Relaxed structures from a DFT study of N on O's site in amorphous In-Ga-Zn oxide (In:Ga:Zn = 5:1:6)

They can include metastable forms and reference structures, such as a clean host or a free molecule. Learned potentials proposed many of the starting structures, and made any amorphous part.

A periodic cell (Ga6In30NO89Zn36, charge +1), relaxed in r2SCAN:
162
Lattice="12.7801 0 0 0 12.7801 0 0 0 12.7801" pbc="T T T"
Zn 1.583 3.021 0.007
O 2.173 10.284 0.028
Zn 1.881 6.065 0.137
Zn 8.139 6.953 0.231
Zn 11.74 1.488 0.4
Zn 9.763 3.964 0.359
O 12.086 9.975 0.381
O 7.208 0.042 0.464
O 5.497 9.577 0.604
O 4.166 12.756 0.642
In 11.675 6.297 0.755
Zn 4.45 7.998 0.876
O 5.383 2.801 1.131
O 10.717 12.654 1.06
In 8.825 1.028 1.228
O 0.361 2.388 1.286
Zn 6.859 4.039 1.334
In 5.672 11.586 1.351
O 0.771 5.607 1.666
O 8.527 3.016 1.751
In 8.579 9.821 1.828
O 7.974 7.886 1.857
O 10.862 4.6 1.986
Zn 2.467 10.075 2.092
O 1.263 8.585 2.248
O 11.193 7.528 2.38
In 12.095 9.39 2.425
Zn 1.142 1.255 2.743
Ga 4.982 2.036 2.73
Zn 12.674 4.048 2.693
O 4.176 10.642 2.742
O 6.647 5.264 2.786
O 4.325 7.659 2.768
O 10.242 10.359 2.891
O 7.011 10.737 2.874
O 1.804 11.848 2.991
O 5.618 0.337 3.142
O 3.127 1.572 3.074
Zn 10.659 12.286 3.181
O 8.972 0.496 3.284
Zn 7.821 6.696 3.281
In 9.419 3.897 3.423
In 1.534 6.732 3.387
In 5.58 9.2 3.427
O 2.968 5.229 3.522
O 12.356 0.302 3.606
In 4.936 5.87 3.747
In 3.704 12.369 3.85
Zn 7.28 12.469 3.918
O 0.823 2.907 4.004
Ga 11.034 6.683 3.995
O 5.026 3.177 4.159
O 9.357 5.892 4.231
O 12.473 5.569 4.28
In 2.857 3.358 4.385
O 12.352 10.162 4.353
O 6.637 7.637 4.521
Ga 0.671 11.638 4.471
O 7.984 3.036 4.671
O 10.822 2.975 4.774
Zn 10.471 9.771 4.992
Zn 12.455 1.645 5.096
In 9.267 1.571 5.337
O 1.764 7.642 5.257
O 11.11 7.935 5.324
O 5.045 9.764 5.388
O 8.593 10.115 5.364
O 10.293 12.467 5.627
Zn 3.247 8.977 5.676
O 1.845 10.412 5.682
O 7.553 0.172 5.847
In 6.383 3.687 5.769
O 5.048 5.299 5.758
Zn 0.356 8.999 5.885
O 3.855 12.466 5.915
O 0.501 12.681 6.028
In 12.085 4.461 6.061
Zn 8.832 6.034 6.108
In 7.135 8.835 6.107
O 3.037 2.664 6.263
Ga 8.785 11.627 6.32
O 12.485 2.544 6.907
Zn 5.029 11.134 6.874
Zn 11.662 11.908 6.894
O 7.619 4.897 7.016
O 1.159 4.837 7.056
O 10.547 5.503 7.111
O 3.772 7.685 7.134
O 8.672 7.727 7.133
O 11.4 9.979 7.091
In 4.32 1.344 7.167
In 2.046 11.833 7.247
Zn 5.272 6.282 7.258
In 1.93 6.711 7.344
In 10.886 7.756 7.45
O 9.269 2.047 7.471
O 6.044 2.497 7.564
O 0.315 8.038 7.721
O 6.273 9.784 7.725
In 1.65 2.871 7.776
In 7.491 0.947 8.101
O 8.614 11.721 8.135
O 5.601 12.645 8.143
O 2.526 0.817 8.247
Zn 11.198 1.861 8.171
O 3.377 10.478 8.227
In 9.061 4.146 8.319
Zn 4.729 8.791 8.417
N 11.607 12.698 8.718
O 5.901 6.974 8.857
Zn 7.801 7.48 8.888
Zn 12.391 9.671 8.917
O 0.131 11.724 8.923
O 3.439 3.098 9.14
Zn 7.309 10.656 9.083
O 10.657 3.218 9.544
O 2.662 6.412 9.548
Zn 5.542 3.033 9.589
O 12.414 5.853 9.621
O 10.88 8.36 9.56
Zn 9.924 12.175 9.581
O 8.804 5.926 9.66
O 0.717 2.325 9.797
O 7.68 3.392 9.886
Zn 4.853 12.423 9.944
O 7.997 9.058 10.008
O 8.484 0.675 10.066
Zn 2.725 1.51 10.109
Zn 0.075 0.526 10.183
Zn 0.951 7.132 10.217
Zn 3.012 4.568 10.257
In 2.858 10.135 10.254
O 4.552 8.954 10.412
O 0.989 9.217 10.429
In 12.471 3.996 10.514
In 10.635 6.405 10.519
O 5.101 4.733 10.635
O 6.309 11.293 10.643
O 3.032 12.151 10.622
Zn 9.224 2.369 10.683
In 4.576 6.841 10.669
O 5.499 1.385 10.75
In 7.164 5.197 10.881
O 10.646 11.09 11.009
In 9.729 9.242 11.2
Zn 7.113 0.18 11.353
O 1.589 4.519 11.637
In 6.505 9.359 11.586
O 6.552 7.153 11.725
O 2.709 1.712 12.045
O 11.196 4.864 11.991
O 0.14 0.01 12.074
O 0.398 7.345 12.25
O 10.022 7.403 12.283
O 10.039 2.092 12.427
Ga 0.774 9.145 12.354
Zn 4.711 1.661 12.518
O 3.491 6.927 12.479
Ga 11.491 11.607 12.532
O 8.362 9.97 12.595
In 2.324 12.425 12.589
O 8.055 4.978 12.758

A periodic cell (Ga6In30NO89Zn36, charge +1), relaxed in HSE06:
162
Lattice="12.7801 0 0 0 12.7801 0 0 0 12.7801" pbc="T T T"
Zn 1.598 2.991 -0.001
Zn 1.907 6.063 0.145
O 2.147 10.298 0.081
Zn 8.164 6.951 0.209
Zn 11.735 1.471 0.407
Zn 9.769 3.968 0.368
O 12.09 9.974 0.387
O 7.213 0.035 0.468
O 5.503 9.585 0.573
O 4.168 12.727 0.628
In 11.704 6.287 0.753
Zn 4.501 7.98 0.886
O 10.7 12.65 1.043
O 5.388 2.789 1.139
In 8.816 1.036 1.227
O 0.365 2.377 1.278
Zn 6.866 4.037 1.342
In 5.668 11.57 1.35
O 0.785 5.613 1.678
O 8.535 3.018 1.766
In 8.555 9.8 1.824
O 8.066 7.849 1.852
O 10.872 4.595 1.989
Zn 2.444 10.087 2.119
O 1.256 8.583 2.316
O 11.229 7.502 2.379
In 12.085 9.372 2.42
Zn 1.139 1.25 2.746
Ga 4.987 2.036 2.739
Zn 12.688 4.043 2.686
O 4.176 10.646 2.743
O 6.611 5.286 2.765
O 4.371 7.658 2.778
O 10.228 10.342 2.861
O 6.999 10.72 2.869
O 1.81 11.865 3.025
O 5.614 0.334 3.14
O 3.136 1.575 3.076
Zn 10.652 12.276 3.152
O 8.973 0.498 3.271
Zn 7.793 6.699 3.289
In 9.44 3.89 3.426
In 1.499 6.724 3.422
In 5.553 9.221 3.482
O 12.345 0.296 3.601
O 2.942 5.232 3.569
In 4.908 5.849 3.724
In 3.709 12.374 3.84
Zn 7.286 12.474 3.901
O 0.832 2.897 3.999
Ga 11.021 6.671 3.992
O 5.024 3.172 4.17
O 9.35 5.878 4.225
O 12.458 5.562 4.3
O 12.331 10.175 4.331
In 2.857 3.341 4.385
O 6.681 7.712 4.526
Ga 0.652 11.644 4.473
O 7.99 3.042 4.662
O 10.816 2.975 4.788
Zn 10.465 9.765 4.969
Zn 12.445 1.652 5.089
In 9.259 1.585 5.345
O 1.726 7.639 5.283
O 11.087 7.929 5.317
O 4.987 9.77 5.406
O 8.61 10.145 5.381
O 10.291 12.503 5.641
O 5.125 5.326 5.721
Zn 3.202 8.984 5.71
O 1.806 10.423 5.695
O 7.558 0.186 5.837
In 6.402 3.69 5.766
Zn 0.325 9.016 5.893
O 3.843 12.492 5.898
O 0.495 12.691 6.025
In 12.087 4.466 6.08
Zn 8.858 6.018 6.117
In 7.195 8.845 6.12
O 3.046 2.692 6.273
Ga 8.793 11.66 6.323
O 12.493 2.558 6.911
Zn 5.019 11.139 6.868
Zn 11.661 11.91 6.891
O 7.657 4.864 7.013
O 1.148 4.845 7.085
O 10.568 5.511 7.122
O 3.735 7.667 7.149
O 8.686 7.717 7.142
O 11.418 9.975 7.08
In 4.32 1.355 7.152
Zn 5.229 6.295 7.241
In 2.06 11.865 7.21
In 1.895 6.718 7.355
In 10.889 7.757 7.445
O 9.259 2.047 7.477
O 6.04 2.493 7.55
O 0.297 8.032 7.739
O 6.285 9.778 7.698
In 1.653 2.881 7.774
In 7.488 0.95 8.097
O 8.604 11.735 8.131
O 5.598 12.657 8.125
O 2.535 0.827 8.236
Zn 11.206 1.857 8.172
O 3.366 10.48 8.175
In 9.06 4.134 8.335
Zn 4.756 8.77 8.397
N 11.608 12.684 8.728
O 5.893 6.98 8.837
Zn 7.8 7.466 8.896
Zn 12.374 9.674 8.919
O 0.085 11.756 8.93
O 3.422 3.117 9.141
Zn 7.309 10.649 9.066
O 10.658 3.224 9.546
O 10.865 8.356 9.55
Zn 5.541 3.036 9.592
O 12.413 5.858 9.649
O 2.664 6.426 9.568
Zn 9.916 12.178 9.586
O 8.807 5.915 9.672
O 0.706 2.338 9.799
O 7.678 3.398 9.893
Zn 4.862 12.42 9.933
O 7.996 9.059 10.002
O 8.469 0.679 10.062
Zn 2.73 1.528 10.098
Zn 0.064 0.542 10.198
Zn 0.956 7.132 10.244
In 2.858 10.118 10.173
Zn 3.011 4.586 10.266
O 4.54 8.951 10.387
O 0.999 9.237 10.434
In 12.469 4.005 10.516
In 10.632 6.405 10.514
O 5.115 4.749 10.62
O 6.313 11.286 10.627
O 3.038 12.108 10.596
O 5.484 1.382 10.748
Zn 9.227 2.362 10.681
In 4.588 6.848 10.668
In 7.168 5.19 10.888
O 10.626 11.078 11.019
In 9.718 9.235 11.192
Zn 7.105 0.169 11.352
In 6.509 9.363 11.572
O 1.588 4.506 11.651
O 6.567 7.158 11.701
O 2.705 1.673 12.033
O 11.208 4.875 11.994
O 0.132 12.778 12.075
O 0.433 7.36 12.269
O 10.048 7.409 12.261
O 10.03 2.098 12.437
Ga 0.779 9.166 12.351
Zn 4.712 1.64 12.53
O 3.542 6.894 12.494
Ga 11.485 11.596 12.531
O 8.357 9.936 12.595
In 2.346 12.391 12.55
O 8.055 4.971 12.75

A periodic cell (Ga6In30NO89Zn36, net moment 1 μB), relaxed in r2SCAN:
162
Lattice="12.7801 0 0 0 12.7801 0 0 0 12.7801" pbc="T T T"
Zn 1.95 5.947 0.24
Zn 8.211 6.975 0.162
O 2.183 10.288 0.204
Zn 11.767 1.459 0.257
Zn 9.766 3.953 0.325
O 12.12 9.896 0.303
O 7.259 12.779 0.491
O 5.55 9.581 0.619
In 11.687 6.236 0.743
O 4.197 12.762 0.692
Zn 4.489 8.005 0.835
O 10.789 12.636 0.989
In 8.86 1.017 1.228
O 0.355 2.306 1.248
O 5.411 2.78 1.172
Zn 6.874 4.037 1.283
In 5.7 11.595 1.399
O 8.534 3.007 1.719
O 0.769 5.489 1.693
O 8.118 7.867 1.807
In 8.595 9.833 1.777
O 10.854 4.576 1.964
Zn 2.476 10.072 2.184
O 1.289 8.534 2.264
O 11.232 7.497 2.353
In 12.12 9.36 2.363
Zn 1.17 1.213 2.731
Zn 12.626 3.97 2.716
O 6.675 5.263 2.744
O 4.385 7.599 2.727
Ga 5.045 2.002 2.78
O 10.292 10.374 2.813
O 4.204 10.629 2.785
O 7.034 10.688 2.859
O 1.847 11.878 3.015
O 3.175 1.551 3.097
Zn 10.709 12.313 3.085
O 5.703 0.31 3.223
Zn 7.81 6.721 3.236
O 9.003 0.447 3.275
In 9.374 3.93 3.4
O 2.952 5.147 3.45
In 1.514 6.646 3.385
In 5.586 9.161 3.415
O 12.377 0.271 3.608
In 4.917 5.767 3.677
In 3.754 12.361 3.897
O 0.797 2.832 3.991
Ga 11.029 6.696 3.985
Zn 7.382 12.289 4.053
O 5.014 3.215 4.158
O 9.352 5.92 4.205
O 12.454 5.572 4.299
O 12.413 10.134 4.3
In 2.829 3.305 4.386
O 6.736 7.7 4.512
Ga 0.692 11.638 4.47
O 7.931 3.069 4.638
O 10.785 3.021 4.725
Zn 10.46 9.845 4.845
Zn 12.339 1.6 5.1
O 1.852 7.545 5.24
O 8.576 10.358 5.219
In 9.21 1.6 5.312
O 11.097 8.013 5.257
O 5.125 9.79 5.39
O 1.947 10.364 5.577
O 5.001 5.347 5.717
Zn 0.49 8.918 5.652
Zn 3.345 8.958 5.743
In 6.356 3.733 5.778
O 10.469 12.759 5.776
O 7.712 0.105 5.934
O 3.909 12.523 5.946
In 7.207 9.017 6.014
In 11.989 4.476 6.085
Zn 8.816 6.14 6.072
O 0.564 12.617 6.054
O 2.955 2.693 6.299
Ga 9.178 11.584 6.469
O 12.35 2.524 6.895
O 10.808 10.307 6.887
Zn 5.134 11.208 6.88
O 7.511 5.078 6.975
O 1.062 4.829 7.101
O 10.464 5.539 7.09
O 8.676 7.854 7.082
Zn 11.81 12.024 7.124
Zn 5.313 6.311 7.224
O 3.743 7.679 7.202
In 2.131 11.727 7.212
In 4.247 1.414 7.27
O 9.098 2.261 7.417
In 1.88 6.696 7.373
In 10.798 8.114 7.367
O 6.017 2.54 7.531
O 0.245 8.195 7.522
O 6.389 9.832 7.722
In 1.515 2.8 7.775
In 7.477 0.958 8.012
Zn 10.935 1.966 8.133
O 3.615 10.464 8.082
O 2.43 0.763 8.248
O 8.702 11.83 8.237
O 5.596 12.717 8.18
In 8.961 4.285 8.272
Zn 4.84 8.816 8.407
N 11.488 0.234 8.778
Zn 7.792 7.56 8.827
O 5.915 6.998 8.854
O 0.913 11.075 8.954
O 3.501 2.976 9.145
Zn 12.71 9.406 9.111
Zn 7.397 10.71 9.093
O 10.563 3.37 9.521
O 2.686 6.309 9.513
O 10.988 8.429 9.517
Zn 5.574 3.032 9.632
O 12.489 5.84 9.647
O 8.793 6.031 9.638
Zn 9.881 12.43 9.729
O 0.681 2.262 9.754
O 7.613 3.52 9.866
Zn 0.228 12.722 9.919
O 8.043 9.081 9.996
In 2.772 10.198 9.988
Zn 4.909 12.448 9.989
O 8.388 0.832 10.083
Zn 2.629 1.462 10.116
Zn 3.068 4.473 10.237
In 10.675 6.406 10.431
O 4.515 8.998 10.392
In 12.447 3.927 10.469
Zn 1.097 6.887 10.478
In 4.52 6.89 10.64
O 1.228 8.92 10.599
O 6.378 11.323 10.647
O 3.119 12.124 10.646
Zn 9.165 2.509 10.667
O 5.07 4.782 10.651
O 5.524 1.413 10.82
In 7.127 5.307 10.857
O 10.689 11.166 10.947
In 9.789 9.286 11.151
Zn 7.106 0.24 11.398
O 1.62 4.49 11.618
In 6.508 9.393 11.561
O 6.528 7.205 11.744
O 0.246 12.683 11.949
O 11.199 4.848 11.953
O 2.716 1.679 12.054
O 10.071 7.415 12.188
O 10.036 2.082 12.381
O 0.45 7.247 12.392
O 3.466 6.926 12.486
Ga 0.929 9.037 12.476
O 8.41 9.979 12.548
Ga 11.598 11.567 12.486
Zn 4.686 1.675 12.555
In 2.38 12.369 12.598
O 8.062 4.992 12.716
Zn 1.56 2.981 12.757

A periodic cell (Ga6In30NO89Zn36, net moment 1 μB), relaxed in HSE06:
162
Lattice="12.7801 0 0 0 12.7801 0 0 0 12.7801" pbc="T T T"
Zn 8.231 6.986 0.144
O 2.18 10.279 0.244
Zn 11.728 1.476 0.29
Zn 9.76 3.975 0.331
Zn 1.99 5.939 0.262
O 12.134 9.889 0.334
O 7.265 12.768 0.507
O 5.566 9.597 0.598
In 11.724 6.224 0.746
O 4.19 12.734 0.68
Zn 4.535 8.002 0.848
O 10.77 12.646 0.978
In 8.827 1.042 1.242
O 0.364 2.285 1.223
O 5.404 2.771 1.176
Zn 6.861 4.049 1.285
In 5.695 11.589 1.405
O 8.522 3.025 1.736
O 0.784 5.492 1.71
O 8.191 7.852 1.802
In 8.578 9.824 1.771
O 10.863 4.569 1.956
Zn 2.467 10.078 2.219
O 1.284 8.532 2.331
O 11.258 7.473 2.351
In 12.115 9.336 2.377
Zn 1.173 1.207 2.728
Zn 12.637 3.97 2.712
O 6.628 5.298 2.714
O 4.422 7.613 2.739
Ga 5.043 2.005 2.786
O 10.287 10.365 2.788
O 4.21 10.639 2.801
O 7.032 10.682 2.856
O 1.861 11.887 3.048
O 3.182 1.551 3.105
Zn 10.7 12.311 3.057
O 5.698 0.312 3.222
Zn 7.784 6.729 3.229
O 9.005 0.461 3.269
In 9.386 3.931 3.399
In 1.487 6.637 3.414
O 2.934 5.151 3.483
In 5.575 9.183 3.456
O 12.372 0.254 3.595
In 4.89 5.766 3.665
In 3.761 12.371 3.908
O 0.809 2.826 3.977
Ga 11.004 6.695 3.984
Zn 7.389 12.304 4.041
O 5.012 3.214 4.16
O 9.336 5.912 4.193
O 12.427 5.576 4.311
O 12.402 10.138 4.296
In 2.835 3.294 4.386
O 6.776 7.761 4.509
Ga 0.686 11.636 4.471
O 7.942 3.09 4.643
O 10.778 3.01 4.7
Zn 10.445 9.858 4.822
Zn 12.322 1.602 5.068
O 8.579 10.385 5.233
In 9.202 1.623 5.325
O 1.835 7.536 5.255
O 11.048 8.018 5.25
O 5.115 9.79 5.412
Zn 0.49 8.924 5.646
O 1.932 10.366 5.59
O 5.043 5.365 5.686
O 10.467 0.02 5.795
In 6.361 3.738 5.772
Zn 3.333 8.971 5.788
O 7.721 0.121 5.929
In 7.231 9.038 6.022
O 3.905 12.55 5.95
O 0.581 12.626 6.041
In 11.968 4.469 6.077
Zn 8.824 6.127 6.082
O 2.965 2.733 6.312
Ga 9.182 11.617 6.47
O 12.337 2.524 6.865
O 10.804 10.347 6.875
Zn 5.128 11.222 6.889
O 7.509 5.068 6.979
O 1.032 4.839 7.091
O 10.43 5.449 7.079
O 8.682 7.857 7.086
Zn 11.826 12.059 7.095
Zn 5.292 6.305 7.22
O 3.715 7.655 7.215
In 2.143 11.746 7.198
In 4.237 1.442 7.297
O 9.095 2.248 7.432
In 1.854 6.687 7.358
In 10.768 8.212 7.35
O 6.03 2.519 7.487
O 0.211 8.165 7.497
In 1.485 2.812 7.729
O 6.395 9.831 7.713
In 7.47 0.958 8.004
O 3.602 10.44 8.043
Zn 10.944 1.984 8.136
O 2.413 0.776 8.23
O 8.705 11.843 8.237
O 5.589 12.729 8.188
In 8.948 4.271 8.271
Zn 4.859 8.795 8.393
N 11.516 0.234 8.802
O 5.912 6.998 8.844
Zn 7.791 7.554 8.834
O 0.92 10.986 8.897
Zn 12.737 9.308 9.108
Zn 7.393 10.716 9.083
O 3.584 2.946 9.161
O 10.562 3.374 9.53
O 2.693 6.294 9.518
O 10.961 8.445 9.493
O 8.793 6.023 9.641
O 0.729 2.44 9.692
Zn 5.586 3.018 9.675
O 12.48 5.904 9.668
Zn 9.865 12.436 9.749
O 7.605 3.529 9.87
In 2.792 10.156 9.945
O 8.048 9.092 9.99
Zn 0.141 12.411 9.979
Zn 4.906 12.457 10.003
O 8.383 0.837 10.089
Zn 2.557 1.492 10.084
Zn 3.082 4.454 10.222
In 12.441 3.995 10.445
In 10.659 6.433 10.423
O 4.516 8.979 10.373
Zn 1.134 6.869 10.522
In 4.527 6.885 10.646
O 1.245 8.922 10.615
O 6.377 11.313 10.643
O 3.108 12.067 10.611
Zn 9.163 2.512 10.663
O 5.087 4.804 10.672
O 5.542 1.392 10.853
In 7.132 5.312 10.857
O 10.721 11.162 10.955
In 9.783 9.3 11.139
Zn 7.109 0.22 11.407
O 1.648 4.5 11.64
In 6.519 9.398 11.554
O 6.55 7.22 11.727
O 11.207 4.877 11.95
O 0.26 12.602 11.944
O 2.699 1.632 12.024
O 10.085 7.445 12.161
O 10.005 2.099 12.405
O 0.486 7.254 12.425
O 3.504 6.925 12.499
Ga 0.938 9.044 12.487
O 8.421 9.979 12.546
Ga 11.59 11.548 12.527
Zn 4.669 1.657 12.565
In 2.404 12.326 12.554
Zn 1.571 2.956 12.726
O 8.06 4.998 12.706

A periodic cell (Ga6In30NO89Zn36, charge -1), relaxed in r2SCAN:
162
Lattice="12.7801 0 0 0 12.7801 0 0 0 12.7801" pbc="T T T"
Zn 11.785 1.443 0.245
Zn 8.208 6.988 0.173
O 2.204 10.284 0.213
Zn 9.771 3.954 0.305
Zn 1.964 5.948 0.268
O 12.148 9.897 0.337
O 7.284 12.751 0.501
O 5.533 9.591 0.63
In 11.69 6.247 0.741
O 4.181 12.768 0.695
Zn 4.451 8.04 0.851
O 10.8 12.64 1.008
In 8.879 1.015 1.218
O 0.372 2.306 1.229
O 5.401 2.788 1.167
Zn 6.869 4.043 1.268
In 5.692 11.609 1.399
O 8.526 3.007 1.695
O 0.77 5.501 1.709
O 8.131 7.877 1.824
In 8.589 9.849 1.786
O 10.853 4.579 1.951
Zn 2.466 10.095 2.198
O 11.219 7.509 2.339
O 1.292 8.544 2.274
In 12.119 9.365 2.381
Zn 1.182 1.222 2.72
Zn 12.627 3.978 2.712
O 6.663 5.276 2.724
O 4.362 7.617 2.738
Ga 5.043 2.009 2.775
O 10.287 10.386 2.821
O 4.197 10.648 2.795
O 7.021 10.698 2.856
O 1.849 11.892 3.026
O 3.18 1.558 3.108
Zn 10.693 12.327 3.147
O 5.697 0.318 3.219
Zn 7.802 6.723 3.24
O 8.99 0.464 3.262
In 9.368 3.916 3.378
In 1.519 6.66 3.394
In 5.575 9.177 3.414
O 2.962 5.166 3.461
O 12.384 0.291 3.596
In 4.926 5.793 3.691
In 3.755 12.37 3.926
O 0.817 2.846 3.975
Ga 11.012 6.695 3.963
Zn 7.38 12.309 4.045
O 5.023 3.228 4.144
O 9.342 5.908 4.195
O 12.447 5.584 4.279
O 12.412 10.147 4.306
In 2.844 3.319 4.389
O 6.695 7.685 4.507
Ga 0.684 11.658 4.475
O 7.943 3.062 4.634
O 10.786 3.021 4.686
Zn 10.439 9.841 4.839
Zn 12.35 1.616 5.085
O 1.852 7.57 5.241
O 11.08 8.007 5.232
O 8.529 10.338 5.187
In 9.234 1.606 5.34
O 5.117 9.811 5.387
O 1.946 10.386 5.58
O 5.015 5.337 5.722
Zn 0.488 8.942 5.657
O 10.448 12.692 5.687
In 6.365 3.715 5.772
Zn 3.341 8.983 5.763
O 7.712 0.118 5.915
In 7.175 9.009 6.012
O 3.905 12.553 5.972
In 11.976 4.506 6.063
Zn 8.808 6.129 6.066
O 0.544 12.631 6.053
O 3.002 2.75 6.318
Ga 9.147 11.556 6.442
O 12.348 2.575 6.836
O 10.762 10.275 6.85
Zn 5.118 11.22 6.906
O 7.522 5.056 6.975
O 1.063 4.863 7.051
O 10.464 5.567 7.082
O 8.647 7.843 7.067
Zn 11.751 12.04 7.13
Zn 5.306 6.286 7.24
O 3.744 7.67 7.197
In 2.106 11.749 7.223
In 4.255 1.445 7.331
In 10.776 8.115 7.345
O 9.152 2.242 7.434
In 1.873 6.709 7.37
O 6.072 2.508 7.494
O 0.233 8.191 7.506
In 1.487 2.824 7.706
O 6.357 9.801 7.729
In 7.502 0.936 8.009
O 3.596 10.448 8.057
O 2.396 0.795 8.231
Zn 11.05 1.967 8.218
O 8.63 11.782 8.193
O 5.591 12.716 8.21
In 8.975 4.259 8.267
Zn 4.825 8.791 8.415
N 11.504 0.228 8.771
Zn 7.78 7.55 8.818
O 5.909 6.962 8.87
O 0.939 11.002 8.956
Zn 12.706 9.357 9.121
Zn 7.361 10.691 9.099
O 3.676 2.904 9.178
O 10.582 3.428 9.533
O 2.706 6.264 9.51
O 10.96 8.434 9.495
O 12.5 5.916 9.646
O 8.789 6.025 9.626
Zn 9.933 12.366 9.62
O 0.838 2.529 9.702
Zn 5.639 2.995 9.695
O 7.631 3.503 9.878
Zn 0.123 12.559 9.922
O 8.023 9.062 9.997
In 2.776 10.188 9.977
Zn 4.922 12.468 10.029
O 8.421 0.787 10.066
Zn 2.58 1.474 10.087
Zn 3.095 4.408 10.213
In 10.665 6.423 10.416
O 4.505 8.973 10.392
In 12.472 4.011 10.467
Zn 1.146 6.882 10.506
Zn 9.218 2.453 10.627
O 1.24 8.905 10.616
O 3.123 12.115 10.632
O 5.087 4.777 10.717
In 4.52 6.862 10.664
O 6.368 11.3 10.667
O 5.596 1.381 10.88
In 7.142 5.304 10.856
O 10.676 11.128 10.992
In 9.765 9.282 11.15
Zn 7.171 0.196 11.4
O 1.678 4.525 11.645
In 6.491 9.376 11.572
O 6.531 7.201 11.756
O 0.245 12.654 11.95
O 2.712 1.673 12.029
O 11.21 4.874 11.95
O 10.065 7.42 12.183
O 10.057 2.086 12.378
O 0.46 7.248 12.411
O 3.45 6.961 12.496
Ga 0.945 9.034 12.495
Ga 11.584 11.551 12.51
Zn 4.681 1.672 12.554
O 8.381 9.95 12.559
In 2.375 12.366 12.577
Zn 1.573 2.991 12.738
O 8.075 5.005 12.719

A periodic cell (Ga6In30NO89Zn36, charge -1), relaxed in HSE06:
162
Lattice="12.7801 0 0 0 12.7801 0 0 0 12.7801" pbc="T T T"
Zn 8.227 6.996 0.158
O 2.191 10.286 0.242
Zn 11.769 1.439 0.261
Zn 9.775 3.968 0.314
Zn 1.993 5.944 0.276
O 12.159 9.899 0.355
O 7.284 12.75 0.505
O 5.536 9.603 0.602
In 11.727 6.234 0.746
O 4.176 12.739 0.684
Zn 4.485 8.032 0.862
O 10.786 12.639 0.987
In 8.859 1.031 1.218
O 0.379 2.291 1.216
O 5.404 2.776 1.176
Zn 6.869 4.047 1.283
In 5.689 11.597 1.397
O 8.528 3.016 1.714
O 0.788 5.504 1.723
O 8.201 7.851 1.825
In 8.573 9.828 1.784
O 10.867 4.573 1.952
Zn 2.454 10.102 2.224
O 11.251 7.483 2.341
O 1.287 8.542 2.333
In 12.114 9.345 2.384
Zn 1.18 1.216 2.727
Zn 12.643 3.974 2.709
O 6.618 5.303 2.705
O 4.393 7.629 2.749
Ga 5.045 2.009 2.785
O 10.28 10.37 2.797
O 4.201 10.654 2.802
O 7.015 10.686 2.845
O 3.186 1.559 3.112
O 1.858 11.897 3.065
Zn 10.691 12.321 3.102
O 5.691 0.316 3.216
O 8.996 0.469 3.243
Zn 7.78 6.723 3.241
In 9.39 3.91 3.384
In 1.493 6.654 3.42
O 2.945 5.171 3.502
In 5.562 9.195 3.451
O 12.379 0.275 3.588
In 4.901 5.795 3.681
In 3.76 12.377 3.925
O 0.828 2.838 3.972
Ga 10.995 6.691 3.966
Zn 7.39 12.324 4.023
O 5.022 3.218 4.156
O 9.333 5.895 4.187
O 12.427 5.584 4.295
O 12.399 10.147 4.294
In 2.85 3.306 4.39
O 6.728 7.738 4.504
Ga 0.671 11.653 4.485
O 7.958 3.075 4.636
O 10.786 3.009 4.684
Zn 10.428 9.849 4.822
Zn 12.339 1.609 5.073
O 11.041 8.006 5.234
O 8.528 10.355 5.196
O 1.823 7.562 5.256
In 9.229 1.622 5.355
O 5.099 9.806 5.405
O 1.916 10.387 5.603
O 5.066 5.355 5.692
Zn 0.474 8.947 5.655
O 10.442 12.722 5.696
In 6.38 3.72 5.768
Zn 3.318 9.001 5.803
O 7.717 0.134 5.903
In 7.198 9.02 6.02
O 3.892 12.566 5.965
In 11.968 4.497 6.065
Zn 8.824 6.115 6.079
O 0.542 12.634 6.052
O 3.002 2.77 6.323
Ga 9.145 11.583 6.432
O 12.352 2.576 6.828
O 10.756 10.3 6.837
Zn 5.107 11.226 6.906
O 7.537 5.036 6.981
O 1.042 4.871 7.059
O 10.449 5.494 7.081
O 8.653 7.841 7.073
Zn 11.745 12.071 7.133
Zn 5.263 6.293 7.229
O 3.706 7.653 7.208
In 2.104 11.768 7.219
In 4.253 1.457 7.326
In 10.752 8.188 7.34
O 9.148 2.234 7.446
In 1.836 6.712 7.36
O 6.075 2.488 7.456
O 0.203 8.186 7.502
In 1.478 2.831 7.683
O 6.356 9.796 7.715
In 7.497 0.935 7.998
O 3.579 10.433 8.029
O 2.4 0.809 8.223
Zn 11.062 1.976 8.225
O 8.619 11.79 8.179
O 5.585 12.725 8.201
In 8.975 4.247 8.27
Zn 4.83 8.78 8.405
N 11.505 0.235 8.789
O 5.896 6.972 8.85
Zn 7.776 7.534 8.824
O 0.945 10.987 8.937
Zn 12.711 9.338 9.12
Zn 7.359 10.685 9.083
O 3.709 2.91 9.181
O 10.589 3.43 9.545
O 2.708 6.267 9.522
O 10.942 8.444 9.48
O 8.793 6.016 9.635
Zn 9.926 12.362 9.614
O 0.869 2.611 9.679
Zn 5.647 2.993 9.724
O 12.495 5.947 9.67
O 7.633 3.508 9.884
In 2.779 10.17 9.942
Zn 0.106 12.499 9.929
O 8.023 9.065 9.99
Zn 4.929 12.465 10.025
O 8.414 0.784 10.061
Zn 2.583 1.508 10.07
Zn 3.098 4.417 10.207
In 10.658 6.439 10.413
O 4.494 8.964 10.376
In 12.471 4.044 10.455
Zn 1.163 6.884 10.529
Zn 9.22 2.444 10.623
O 1.242 8.918 10.622
O 3.129 12.076 10.611
O 5.106 4.795 10.718
In 4.532 6.863 10.663
O 6.372 11.289 10.656
O 5.596 1.368 10.891
In 7.153 5.299 10.866
O 10.673 11.116 11
In 9.751 9.285 11.143
Zn 7.168 0.18 11.397
In 6.495 9.377 11.561
O 1.684 4.519 11.664
O 6.551 7.209 11.734
O 0.253 12.62 11.946
O 2.71 1.64 12.012
O 11.224 4.893 11.953
O 10.081 7.438 12.161
O 10.04 2.098 12.396
O 0.493 7.258 12.436
O 3.492 6.942 12.504
Ga 0.946 9.048 12.493
Ga 11.586 11.539 12.513
In 2.393 12.336 12.539
Zn 4.683 1.649 12.568
O 8.376 9.925 12.562
Zn 1.592 2.966 12.729
O 8.075 5.005 12.717
